Relaxed structures from a DFT study of an adlayer of cod on Ir(111)

They can include metastable forms and reference structures, such as a clean host or a free molecule. Learned potentials proposed many of the starting structures, and made any amorphous part.

A slab (C8H12Ir96), relaxed in rev-vdW-DF2 with the first 64 atoms held:
116
Lattice="10.9144 0 0 -5.4572 9.4522 0 0 0 30" pbc="T T F"
Ir 1.364 0.788 6
Ir 4.093 0.788 6
Ir 6.822 0.788 6
Ir 9.55 0.788 6
Ir 0 3.151 6
Ir 2.729 3.151 6
Ir 5.457 3.151 6
Ir 8.186 3.151 6
Ir -1.364 5.514 6
Ir 1.364 5.514 6
Ir 4.093 5.514 6
Ir 6.822 5.514 6
Ir -2.729 7.877 6
Ir 0 7.877 6
Ir 2.729 7.877 6
Ir 5.457 7.877 6
Ir 0 0 8.228
Ir 2.729 0 8.228
Ir 5.457 0 8.228
Ir 8.186 0 8.228
Ir -1.364 2.363 8.228
Ir 1.364 2.363 8.228
Ir 4.093 2.363 8.228
Ir 6.822 2.363 8.228
Ir -2.729 4.726 8.228
Ir 0 4.726 8.228
Ir 2.729 4.726 8.228
Ir 5.457 4.726 8.228
Ir -4.093 7.089 8.228
Ir -1.364 7.089 8.228
Ir 1.364 7.089 8.228
Ir 4.093 7.089 8.228
Ir 0 1.575 10.456
Ir 2.729 1.575 10.456
Ir 5.457 1.575 10.456
Ir 8.186 1.575 10.456
Ir -1.364 3.938 10.456
Ir 1.364 3.938 10.456
Ir 4.093 3.938 10.456
Ir 6.822 3.938 10.456
Ir -2.729 6.301 10.456
Ir 0 6.301 10.456
Ir 2.729 6.301 10.456
Ir 5.457 6.301 10.456
Ir -4.093 8.665 10.456
Ir -1.364 8.665 10.456
Ir 1.364 8.665 10.456
Ir 4.093 8.665 10.456
Ir 1.364 0.788 12.684
Ir 4.093 0.788 12.684
Ir 6.822 0.788 12.684
Ir 9.55 0.788 12.684
Ir 0 3.151 12.684
Ir 2.729 3.151 12.684
Ir 5.457 3.151 12.684
Ir 8.186 3.151 12.684
Ir -1.364 5.514 12.684
Ir 1.364 5.514 12.684
Ir 4.093 5.514 12.684
Ir 6.822 5.514 12.684
Ir -2.729 7.877 12.684
Ir 0 7.877 12.684
Ir 2.729 7.877 12.684
Ir 5.457 7.877 12.684
Ir 0.015 0.007 14.894
Ir 2.735 0.022 14.918
Ir 5.456 0 14.886
Ir -1.344 2.364 14.893
Ir 1.389 2.382 14.94
Ir 4.082 2.369 14.918
Ir 6.822 2.364 14.886
Ir 0.018 4.716 14.917
Ir 2.725 4.696 14.94
Ir 5.441 4.71 14.918
Ir 8.184 4.726 14.897
Ir -4.093 7.09 14.894
Ir -1.366 7.091 14.897
Ir 1.374 7.071 14.893
Ir 4.095 7.073 14.893
Ir 2.736 9.448 14.891
Ir 5.513 1.543 17.044
Ir 0 1.54 17.063
Ir 8.199 1.565 17.073
Ir -1.406 3.938 17.058
Ir 6.833 3.931 17.072
Ir -2.733 6.304 17.076
Ir -0.02 6.338 17.058
Ir 2.76 6.319 17.062
Ir 5.47 6.306 17.081
Ir -4.09 8.652 17.081
Ir -1.352 8.659 17.072
Ir 1.38 8.658 17.073
Ir 4.103 8.659 17.078
Ir 2.749 1.575 17.198
Ir 4.104 3.922 17.197
Ir 1.312 3.97 17.363
C 3.262 1.966 19.256
C 4.024 3.282 19.256
H -0.575 3.775 19.319
H 0.542 5.705 19.318
H 3.999 1.159 19.409
H 5.091 3.045 19.408
C 0.519 3.609 19.386
C 1.231 4.84 19.386
H 0.186 1.533 19.45
H 2.863 6.165 19.451
C 0.756 2.283 20.05
C 2.499 5.295 20.051
C 2.161 1.736 20.284
C 3.675 4.352 20.282
H 2.055 0.647 20.415
H 4.566 4.988 20.411
H 0.22 2.312 21.02
H 2.206 5.745 21.021
H 2.535 2.117 21.253
H 3.534 3.839 21.253

A slab (C8H12Ir96), relaxed in rev-vdW-DF2 with the first 64 atoms held:
116
Lattice="10.9144 0 0 -5.4572 9.4522 0 0 0 30" pbc="T T F"
Ir 1.364 0.788 6
Ir 4.093 0.788 6
Ir 6.822 0.788 6
Ir 9.55 0.788 6
Ir 0 3.151 6
Ir 2.729 3.151 6
Ir 5.457 3.151 6
Ir 8.186 3.151 6
Ir -1.364 5.514 6
Ir 1.364 5.514 6
Ir 4.093 5.514 6
Ir 6.822 5.514 6
Ir -2.729 7.877 6
Ir 0 7.877 6
Ir 2.729 7.877 6
Ir 5.457 7.877 6
Ir 0 0 8.228
Ir 2.729 0 8.228
Ir 5.457 0 8.228
Ir 8.186 0 8.228
Ir -1.364 2.363 8.228
Ir 1.364 2.363 8.228
Ir 4.093 2.363 8.228
Ir 6.822 2.363 8.228
Ir -2.729 4.726 8.228
Ir 0 4.726 8.228
Ir 2.729 4.726 8.228
Ir 5.457 4.726 8.228
Ir -4.093 7.089 8.228
Ir -1.364 7.089 8.228
Ir 1.364 7.089 8.228
Ir 4.093 7.089 8.228
Ir 0 1.575 10.456
Ir 2.729 1.575 10.456
Ir 5.457 1.575 10.456
Ir 8.186 1.575 10.456
Ir -1.364 3.938 10.456
Ir 1.364 3.938 10.456
Ir 4.093 3.938 10.456
Ir 6.822 3.938 10.456
Ir -2.729 6.301 10.456
Ir 0 6.301 10.456
Ir 2.729 6.301 10.456
Ir 5.457 6.301 10.456
Ir -4.093 8.665 10.456
Ir -1.364 8.665 10.456
Ir 1.364 8.665 10.456
Ir 4.093 8.665 10.456
Ir 1.364 0.788 12.684
Ir 4.093 0.788 12.684
Ir 6.822 0.788 12.684
Ir 9.55 0.788 12.684
Ir 0 3.151 12.684
Ir 2.729 3.151 12.684
Ir 5.457 3.151 12.684
Ir 8.186 3.151 12.684
Ir -1.364 5.514 12.684
Ir 1.364 5.514 12.684
Ir 4.093 5.514 12.684
Ir 6.822 5.514 12.684
Ir -2.729 7.877 12.684
Ir 0 7.877 12.684
Ir 2.729 7.877 12.684
Ir 5.457 7.877 12.684
Ir 0.015 0.006 14.893
Ir 2.735 0.022 14.917
Ir 5.456 0 14.886
Ir -1.344 2.364 14.893
Ir 1.388 2.381 14.94
Ir 4.082 2.369 14.918
Ir 6.821 2.364 14.886
Ir 0.018 4.716 14.917
Ir 2.724 4.696 14.94
Ir 5.441 4.71 14.917
Ir 8.184 4.726 14.897
Ir -4.094 7.089 14.894
Ir -1.366 7.091 14.897
Ir 1.374 7.071 14.893
Ir 4.095 7.073 14.893
Ir 2.735 9.448 14.891
Ir 5.513 1.543 17.045
Ir 0 1.539 17.062
Ir 8.199 1.565 17.073
Ir -1.407 3.938 17.057
Ir 6.832 3.931 17.072
Ir -2.734 6.304 17.076
Ir -0.021 6.338 17.057
Ir 2.76 6.32 17.062
Ir 5.47 6.305 17.081
Ir -4.09 8.652 17.081
Ir -1.352 8.659 17.072
Ir 1.379 8.658 17.073
Ir 4.103 8.659 17.078
Ir 2.748 1.575 17.197
Ir 4.102 3.922 17.197
Ir 1.31 3.97 17.359
C 3.256 1.967 19.256
C 4.016 3.285 19.256
H -0.584 3.775 19.312
H 0.531 5.706 19.313
H 3.994 1.161 19.411
H 0.177 1.533 19.446
H 5.083 3.049 19.411
C 0.511 3.609 19.381
C 1.222 4.841 19.382
H 2.853 6.167 19.447
C 0.749 2.283 20.046
C 2.489 5.298 20.047
C 2.153 1.737 20.28
C 3.664 4.355 20.282
H 2.047 0.647 20.41
H 4.555 4.992 20.411
H 0.21 2.311 21.015
H 2.195 5.75 21.016
H 2.525 2.114 21.253
H 3.523 3.843 21.253

A slab (C8H12Ir96), relaxed in rev-vdW-DF2 with the first 64 atoms held:
116
Lattice="10.9144 0 0 -5.4572 9.4522 0 0 0 30" pbc="T T F"
Ir 1.364 0.788 6
Ir 4.093 0.788 6
Ir 6.822 0.788 6
Ir 9.55 0.788 6
Ir 0 3.151 6
Ir 2.729 3.151 6
Ir 5.457 3.151 6
Ir 8.186 3.151 6
Ir -1.364 5.514 6
Ir 1.364 5.514 6
Ir 4.093 5.514 6
Ir 6.822 5.514 6
Ir -2.729 7.877 6
Ir 0 7.877 6
Ir 2.729 7.877 6
Ir 5.457 7.877 6
Ir 0 0 8.228
Ir 2.729 0 8.228
Ir 5.457 0 8.228
Ir 8.186 0 8.228
Ir -1.364 2.363 8.228
Ir 1.364 2.363 8.228
Ir 4.093 2.363 8.228
Ir 6.822 2.363 8.228
Ir -2.729 4.726 8.228
Ir 0 4.726 8.228
Ir 2.729 4.726 8.228
Ir 5.457 4.726 8.228
Ir -4.093 7.089 8.228
Ir -1.364 7.089 8.228
Ir 1.364 7.089 8.228
Ir 4.093 7.089 8.228
Ir 0 1.575 10.456
Ir 2.729 1.575 10.456
Ir 5.457 1.575 10.456
Ir 8.186 1.575 10.456
Ir -1.364 3.938 10.456
Ir 1.364 3.938 10.456
Ir 4.093 3.938 10.456
Ir 6.822 3.938 10.456
Ir -2.729 6.301 10.456
Ir 0 6.301 10.456
Ir 2.729 6.301 10.456
Ir 5.457 6.301 10.456
Ir -4.093 8.665 10.456
Ir -1.364 8.665 10.456
Ir 1.364 8.665 10.456
Ir 4.093 8.665 10.456
Ir 1.364 0.788 12.684
Ir 4.093 0.788 12.684
Ir 6.822 0.788 12.684
Ir 9.55 0.788 12.684
Ir 0 3.151 12.684
Ir 2.729 3.151 12.684
Ir 5.457 3.151 12.684
Ir 8.186 3.151 12.684
Ir -1.364 5.514 12.684
Ir 1.364 5.514 12.684
Ir 4.093 5.514 12.684
Ir 6.822 5.514 12.684
Ir -2.729 7.877 12.684
Ir 0 7.877 12.684
Ir 2.729 7.877 12.684
Ir 5.457 7.877 12.684
Ir 2.753 0 14.903
Ir 8.177 0.001 14.892
Ir 4.112 2.342 14.915
Ir 6.805 2.348 14.917
Ir 1.38 2.357 14.903
Ir 9.544 2.359 14.889
Ir -2.721 4.723 14.888
Ir 0.003 4.733 14.89
Ir 2.737 4.718 14.894
Ir 5.462 4.714 14.883
Ir -4.076 7.087 14.885
Ir -1.357 7.116 14.927
Ir 1.36 7.101 14.9
Ir 4.096 7.086 14.892
Ir -5.444 9.448 14.896
Ir 5.44 0.009 14.974
Ir 0.007 1.571 17.072
Ir 2.726 1.591 17.065
Ir 8.239 1.584 17.055
Ir -1.345 3.932 17.071
Ir 1.371 3.939 17.077
Ir 4.108 3.948 17.066
Ir 6.841 3.964 17.062
Ir -2.731 6.271 17.062
Ir 0.03 6.266 17.071
Ir 2.756 6.28 17.079
Ir 5.471 6.291 17.072
Ir -4.106 8.645 17.053
Ir 1.404 8.615 17.073
Ir 4.12 8.65 17.072
Ir 5.505 1.581 17.375
Ir -1.365 8.635 17.385
H 2.385 1.548 19.13
H 1.766 8.694 19.109
C 6.434 1.244 19.326
H 7.404 1.776 19.311
H -3.257 8.468 19.332
C -2.286 8.996 19.341
C 5.313 2.113 19.497
H 5.587 3.174 19.544
C -1.166 8.124 19.503
H -1.443 7.064 19.562
C 2.974 0.938 19.883
C 1.178 9.303 19.867
C 4.116 1.814 20.38
C 0.043 8.422 20.371
H 3.653 2.784 20.629
H 0.511 7.453 20.61
H 2.232 0.853 20.703
H 1.928 9.386 20.68
H 4.5 1.412 21.334
H -0.33 8.818 21.333

A slab (C8H12Ir96), relaxed in rev-vdW-DF2 with the first 64 atoms held:
116
Lattice="10.9144 0 0 -5.4572 9.4522 0 0 0 30" pbc="T T F"
Ir 1.364 0.788 6
Ir 4.093 0.788 6
Ir 6.822 0.788 6
Ir 9.55 0.788 6
Ir 0 3.151 6
Ir 2.729 3.151 6
Ir 5.457 3.151 6
Ir 8.186 3.151 6
Ir -1.364 5.514 6
Ir 1.364 5.514 6
Ir 4.093 5.514 6
Ir 6.822 5.514 6
Ir -2.729 7.877 6
Ir 0 7.877 6
Ir 2.729 7.877 6
Ir 5.457 7.877 6
Ir 0 0 8.228
Ir 2.729 0 8.228
Ir 5.457 0 8.228
Ir 8.186 0 8.228
Ir -1.364 2.363 8.228
Ir 1.364 2.363 8.228
Ir 4.093 2.363 8.228
Ir 6.822 2.363 8.228
Ir -2.729 4.726 8.228
Ir 0 4.726 8.228
Ir 2.729 4.726 8.228
Ir 5.457 4.726 8.228
Ir -4.093 7.089 8.228
Ir -1.364 7.089 8.228
Ir 1.364 7.089 8.228
Ir 4.093 7.089 8.228
Ir 0 1.575 10.456
Ir 2.729 1.575 10.456
Ir 5.457 1.575 10.456
Ir 8.186 1.575 10.456
Ir -1.364 3.938 10.456
Ir 1.364 3.938 10.456
Ir 4.093 3.938 10.456
Ir 6.822 3.938 10.456
Ir -2.729 6.301 10.456
Ir 0 6.301 10.456
Ir 2.729 6.301 10.456
Ir 5.457 6.301 10.456
Ir -4.093 8.665 10.456
Ir -1.364 8.665 10.456
Ir 1.364 8.665 10.456
Ir 4.093 8.665 10.456
Ir 1.364 0.788 12.684
Ir 4.093 0.788 12.684
Ir 6.822 0.788 12.684
Ir 9.55 0.788 12.684
Ir 0 3.151 12.684
Ir 2.729 3.151 12.684
Ir 5.457 3.151 12.684
Ir 8.186 3.151 12.684
Ir -1.364 5.514 12.684
Ir 1.364 5.514 12.684
Ir 4.093 5.514 12.684
Ir 6.822 5.514 12.684
Ir -2.729 7.877 12.684
Ir 0 7.877 12.684
Ir 2.729 7.877 12.684
Ir 5.457 7.877 12.684
Ir -1.351 2.365 14.893
Ir 1.38 2.384 14.906
Ir 4.097 2.386 14.909
Ir 6.82 2.368 14.894
Ir 0.02 4.727 14.91
Ir 2.738 4.733 14.934
Ir 5.447 4.732 14.922
Ir 8.185 4.723 14.902
Ir -1.361 7.073 14.903
Ir 1.382 7.078 14.913
Ir 4.093 7.07 14.917
Ir 6.809 7.068 14.911
Ir -5.451 9.446 14.899
Ir -2.728 9.448 14.897
Ir -0.001 9.444 14.895
Ir 2.73 9.446 14.887
Ir 2.747 1.506 17.051
Ir 5.493 1.545 17.07
Ir 0.014 1.573 17.075
Ir 8.203 1.573 17.074
Ir -1.355 3.923 17.079
Ir 6.849 3.912 17.079
Ir -2.714 6.286 17.079
Ir 0 6.298 17.079
Ir -4.088 8.649 17.075
Ir -1.357 8.642 17.077
Ir 1.361 8.67 17.067
Ir 4.115 8.707 17.054
Ir 1.383 3.948 17.18
Ir 4.099 3.879 17.181
Ir 2.745 6.332 17.188
Ir 5.459 6.264 17.178
H 3.397 2.336 19.189
C 3.412 3.453 19.182
C 1.965 3.879 19.247
C 3.419 6.72 19.202
H 3.433 7.833 19.22
C 4.862 6.287 19.251
H 1.338 3.016 19.534
H 5.498 7.146 19.529
H 6.28 4.766 19.73
H 0.553 5.404 19.726
C 1.53 5.058 20.108
C 5.298 5.104 20.107
C 4.384 3.877 20.287
C 2.448 6.281 20.3
H 5.047 3.018 20.484
H 1.786 7.138 20.507
H 1.31 4.657 21.117
H 5.509 5.5 21.121
H 3.779 4.005 21.203
H 3.05 6.14 21.216

A slab (C8H12Ir96), relaxed in rev-vdW-DF2 with the first 64 atoms held:
116
Lattice="10.9144 0 0 -5.4572 9.4522 0 0 0 30" pbc="T T F"
Ir 1.364 0.788 6
Ir 4.093 0.788 6
Ir 6.822 0.788 6
Ir 9.55 0.788 6
Ir 0 3.151 6
Ir 2.729 3.151 6
Ir 5.457 3.151 6
Ir 8.186 3.151 6
Ir -1.364 5.514 6
Ir 1.364 5.514 6
Ir 4.093 5.514 6
Ir 6.822 5.514 6
Ir -2.729 7.877 6
Ir 0 7.877 6
Ir 2.729 7.877 6
Ir 5.457 7.877 6
Ir 0 0 8.228
Ir 2.729 0 8.228
Ir 5.457 0 8.228
Ir 8.186 0 8.228
Ir -1.364 2.363 8.228
Ir 1.364 2.363 8.228
Ir 4.093 2.363 8.228
Ir 6.822 2.363 8.228
Ir -2.729 4.726 8.228
Ir 0 4.726 8.228
Ir 2.729 4.726 8.228
Ir 5.457 4.726 8.228
Ir -4.093 7.089 8.228
Ir -1.364 7.089 8.228
Ir 1.364 7.089 8.228
Ir 4.093 7.089 8.228
Ir 0 1.575 10.456
Ir 2.729 1.575 10.456
Ir 5.457 1.575 10.456
Ir 8.186 1.575 10.456
Ir -1.364 3.938 10.456
Ir 1.364 3.938 10.456
Ir 4.093 3.938 10.456
Ir 6.822 3.938 10.456
Ir -2.729 6.301 10.456
Ir 0 6.301 10.456
Ir 2.729 6.301 10.456
Ir 5.457 6.301 10.456
Ir -4.093 8.665 10.456
Ir -1.364 8.665 10.456
Ir 1.364 8.665 10.456
Ir 4.093 8.665 10.456
Ir 1.364 0.788 12.684
Ir 4.093 0.788 12.684
Ir 6.822 0.788 12.684
Ir 9.55 0.788 12.684
Ir 0 3.151 12.684
Ir 2.729 3.151 12.684
Ir 5.457 3.151 12.684
Ir 8.186 3.151 12.684
Ir -1.364 5.514 12.684
Ir 1.364 5.514 12.684
Ir 4.093 5.514 12.684
Ir 6.822 5.514 12.684
Ir -2.729 7.877 12.684
Ir 0 7.877 12.684
Ir 2.729 7.877 12.684
Ir 5.457 7.877 12.684
Ir 2.733 0 14.9
Ir 10.908 0.003 14.899
Ir -1.355 2.364 14.898
Ir 1.366 2.383 14.915
Ir 4.094 2.362 14.9
Ir 6.828 2.351 14.894
Ir -2.713 4.727 14.895
Ir 0.025 4.733 14.924
Ir 2.723 4.733 14.915
Ir 5.46 4.727 14.888
Ir -4.092 7.092 14.894
Ir -1.336 7.077 14.913
Ir 1.377 7.078 14.931
Ir 4.083 7.077 14.914
Ir 0.019 9.43 14.907
Ir 2.726 9.434 14.909
Ir -0.003 1.571 17.08
Ir 2.735 1.577 17.076
Ir 5.473 1.565 17.077
Ir 8.191 1.576 17.079
Ir -1.378 3.928 17.08
Ir 4.141 3.895 17.053
Ir 6.835 3.929 17.075
Ir -2.749 6.287 17.071
Ir 5.485 6.303 17.068
Ir -4.097 8.669 17.076
Ir -1.413 8.688 17.052
Ir 4.111 8.668 17.081
Ir 1.35 3.957 17.176
Ir -0.033 6.332 17.18
Ir 2.767 6.264 17.185
Ir 1.389 8.64 17.177
C 1.681 4.454 19.248
H 3.737 4.904 19.21
C 2.783 5.479 19.198
C -0.037 7.137 19.185
H -0.992 7.715 19.196
C 1.065 8.167 19.249
H 2.101 3.469 19.521
H 0.641 9.145 19.537
H -0.342 3.991 19.736
H 3.103 8.606 19.702
C 0.443 4.673 20.109
C 2.31 7.947 20.1
C -0.163 6.079 20.285
C 2.894 6.536 20.298
H -1.239 5.935 20.474
H 3.967 6.67 20.514
H 0.685 4.296 21.123
H 2.09 8.35 21.109
H 2.459 6.088 21.21
H 0.245 6.536 21.206

A slab (C16H24Ir96), relaxed in rev-vdW-DF2 with the first 64 atoms held:
136
Lattice="10.9144 0 0 -5.4572 9.4522 0 0 0 30" pbc="T T F"
Ir 1.364 0.788 6
Ir 4.093 0.788 6
Ir 6.822 0.788 6
Ir 9.55 0.788 6
Ir 0 3.151 6
Ir 2.729 3.151 6
Ir 5.457 3.151 6
Ir 8.186 3.151 6
Ir -1.364 5.514 6
Ir 1.364 5.514 6
Ir 4.093 5.514 6
Ir 6.822 5.514 6
Ir -2.729 7.877 6
Ir 0 7.877 6
Ir 2.729 7.877 6
Ir 5.457 7.877 6
Ir 0 0 8.228
Ir 2.729 0 8.228
Ir 5.457 0 8.228
Ir 8.186 0 8.228
Ir -1.364 2.363 8.228
Ir 1.364 2.363 8.228
Ir 4.093 2.363 8.228
Ir 6.822 2.363 8.228
Ir -2.729 4.726 8.228
Ir 0 4.726 8.228
Ir 2.729 4.726 8.228
Ir 5.457 4.726 8.228
Ir -4.093 7.089 8.228
Ir -1.364 7.089 8.228
Ir 1.364 7.089 8.228
Ir 4.093 7.089 8.228
Ir 0 1.575 10.456
Ir 2.729 1.575 10.456
Ir 5.457 1.575 10.456
Ir 8.186 1.575 10.456
Ir -1.364 3.938 10.456
Ir 1.364 3.938 10.456
Ir 4.093 3.938 10.456
Ir 6.822 3.938 10.456
Ir -2.729 6.301 10.456
Ir 0 6.301 10.456
Ir 2.729 6.301 10.456
Ir 5.457 6.301 10.456
Ir -4.093 8.665 10.456
Ir -1.364 8.665 10.456
Ir 1.364 8.665 10.456
Ir 4.093 8.665 10.456
Ir 1.364 0.788 12.684
Ir 4.093 0.788 12.684
Ir 6.822 0.788 12.684
Ir 9.55 0.788 12.684
Ir 0 3.151 12.684
Ir 2.729 3.151 12.684
Ir 5.457 3.151 12.684
Ir 8.186 3.151 12.684
Ir -1.364 5.514 12.684
Ir 1.364 5.514 12.684
Ir 4.093 5.514 12.684
Ir 6.822 5.514 12.684
Ir -2.729 7.877 12.684
Ir 0 7.877 12.684
Ir 2.729 7.877 12.684
Ir 5.457 7.877 12.684
Ir 2.737 0.015 14.914
Ir 5.457 0.004 14.888
Ir 8.187 0.001 14.887
Ir -1.351 2.365 14.88
Ir 1.39 2.381 14.934
Ir 4.087 2.374 14.917
Ir 6.823 2.383 14.903
Ir 0.013 4.722 14.904
Ir 2.727 4.697 14.942
Ir 5.458 4.704 14.935
Ir 8.178 4.73 14.905
Ir -4.081 7.074 14.903
Ir -1.377 7.08 14.909
Ir 1.368 7.075 14.886
Ir 4.101 7.07 14.894
Ir -5.442 9.451 14.889
Ir 5.5 1.546 17.049
Ir -1.367 3.913 17.024
Ir -0.007 6.337 17.048
Ir -0.002 1.535 17.053
Ir 8.2 1.558 17.06
Ir 2.752 6.325 17.058
Ir 5.437 6.323 17.065
Ir -4.095 8.66 17.07
Ir -1.351 8.664 17.069
Ir 1.373 8.663 17.069
Ir 4.096 8.665 17.076
Ir 2.744 1.571 17.192
Ir 4.085 3.919 17.207
Ir 6.848 3.943 17.192
Ir -2.733 6.294 17.189
Ir 1.316 3.968 17.37
C 3.212 1.948 19.256
C 3.948 3.279 19.274
H -0.593 3.76 19.28
C 7.165 4.489 19.258
C -2.888 5.733 19.261
H 0.486 5.714 19.298
H 3.963 1.153 19.418
H 5.01 3.047 19.44
C 0.499 3.608 19.373
C 1.185 4.854 19.375
H 0.103 1.554 19.497
H 2.843 6.157 19.458
H 8.535 2.825 19.623
H 6.151 4.773 19.574
H -1.85 5.501 19.558
H -2.825 7.814 19.822
H 6.465 7.114 19.863
C 0.716 2.292 20.068
H 6.874 2.514 20.091
C 7.652 3.297 20.091
C 2.439 5.307 20.059
C -3.39 6.909 20.105
H 1.97 0.6 20.342
C 2.106 1.692 20.269
C 3.565 4.32 20.323
H 4.459 4.922 20.551
H 2.138 5.773 21.02
H 0.21 2.363 21.053
H 2.493 2.005 21.259
H 3.348 3.775 21.263
H -1.999 4.295 21.548
C 8.008 3.668 21.553
C -3.226 6.707 21.635
H -2.18 6.412 21.833
H 8.261 2.739 22.091
H -3.367 7.689 22.117
C 6.884 4.387 22.236
C 6.734 5.718 22.245
H 6.101 3.764 22.683
H 5.833 6.136 22.707

A slab (C16H24Ir96), relaxed in rev-vdW-DF2 with the first 64 atoms held:
136
Lattice="10.9144 0 0 -5.4572 9.4522 0 0 0 30" pbc="T T F"
Ir 1.364 0.788 6
Ir 4.093 0.788 6
Ir 6.822 0.788 6
Ir 9.55 0.788 6
Ir 0 3.151 6
Ir 2.729 3.151 6
Ir 5.457 3.151 6
Ir 8.186 3.151 6
Ir -1.364 5.514 6
Ir 1.364 5.514 6
Ir 4.093 5.514 6
Ir 6.822 5.514 6
Ir -2.729 7.877 6
Ir 0 7.877 6
Ir 2.729 7.877 6
Ir 5.457 7.877 6
Ir 0 0 8.228
Ir 2.729 0 8.228
Ir 5.457 0 8.228
Ir 8.186 0 8.228
Ir -1.364 2.363 8.228
Ir 1.364 2.363 8.228
Ir 4.093 2.363 8.228
Ir 6.822 2.363 8.228
Ir -2.729 4.726 8.228
Ir 0 4.726 8.228
Ir 2.729 4.726 8.228
Ir 5.457 4.726 8.228
Ir -4.093 7.089 8.228
Ir -1.364 7.089 8.228
Ir 1.364 7.089 8.228
Ir 4.093 7.089 8.228
Ir 0 1.575 10.456
Ir 2.729 1.575 10.456
Ir 5.457 1.575 10.456
Ir 8.186 1.575 10.456
Ir -1.364 3.938 10.456
Ir 1.364 3.938 10.456
Ir 4.093 3.938 10.456
Ir 6.822 3.938 10.456
Ir -2.729 6.301 10.456
Ir 0 6.301 10.456
Ir 2.729 6.301 10.456
Ir 5.457 6.301 10.456
Ir -4.093 8.665 10.456
Ir -1.364 8.665 10.456
Ir 1.364 8.665 10.456
Ir 4.093 8.665 10.456
Ir 1.364 0.788 12.684
Ir 4.093 0.788 12.684
Ir 6.822 0.788 12.684
Ir 9.55 0.788 12.684
Ir 0 3.151 12.684
Ir 2.729 3.151 12.684
Ir 5.457 3.151 12.684
Ir 8.186 3.151 12.684
Ir -1.364 5.514 12.684
Ir 1.364 5.514 12.684
Ir 4.093 5.514 12.684
Ir 6.822 5.514 12.684
Ir -2.729 7.877 12.684
Ir 0 7.877 12.684
Ir 2.729 7.877 12.684
Ir 5.457 7.877 12.684
Ir 2.735 0.001 14.894
Ir 10.905 0.007 14.897
Ir 1.363 2.387 14.914
Ir 4.099 2.364 14.897
Ir 6.834 2.355 14.916
Ir 9.542 2.357 14.907
Ir 0.022 4.725 14.918
Ir 2.727 4.734 14.913
Ir 5.471 4.718 14.898
Ir 8.19 4.71 14.903
Ir -4.09 7.087 14.883
Ir -1.335 7.072 14.905
Ir 1.379 7.088 14.922
Ir 4.087 7.081 14.91
Ir 0.032 9.431 14.909
Ir 2.727 9.45 14.927
Ir 4.131 3.89 17.04
Ir -1.415 8.682 17.048
Ir 5.435 1.546 17.063
Ir 0.009 1.576 17.075
Ir 2.728 1.576 17.075
Ir -1.34 3.946 17.056
Ir -2.75 6.299 17.057
Ir -0.026 6.323 17.146
Ir 2.765 6.27 17.135
Ir 5.496 6.313 17.055
Ir -4.095 8.668 17.07
Ir 4.121 8.667 17.077
Ir 8.184 1.58 17.195
Ir 6.847 3.924 17.204
Ir 1.349 3.958 17.24
Ir 1.394 8.621 17.21
H 3.853 4.977 19.126
C 2.898 5.551 19.133
C -0.11 7.067 19.146
H -1.071 7.64 19.157
C 7.847 2.042 19.272
C 7.264 3.436 19.263
C 1.801 4.532 19.299
C 0.99 8.091 19.28
H 8.045 4.163 19.537
H 7.083 1.313 19.592
H 2.248 3.562 19.583
H 0.535 9.054 19.575
H -1.033 2.583 19.746
H 5.173 3.088 19.746
H 9.566 0.854 19.822
H 4.091 7.153 19.815
H -1.275 5.456 19.859
C 9.135 1.838 20.073
C 6.032 3.664 20.138
H 5.76 4.732 20.084
C -0.324 5.936 20.145
C 3.133 6.692 20.114
C 0.737 4.838 20.342
C 2.09 7.816 20.295
H 2.646 8.753 20.448
H 0.206 3.901 20.567
H 3.322 6.241 21.111
H -0.521 6.401 21.133
H 1.554 7.64 21.25
H 1.309 5.068 21.263
C 8.969 1.905 21.616
C 6.247 3.262 21.62
H 6.294 2.162 21.68
H 8.17 1.201 21.909
H 9.9 1.516 22.061
C 8.692 3.276 22.171
H 5.357 3.575 22.192
C 7.489 3.867 22.197
H -1.362 3.828 22.562
H 7.409 4.884 22.598
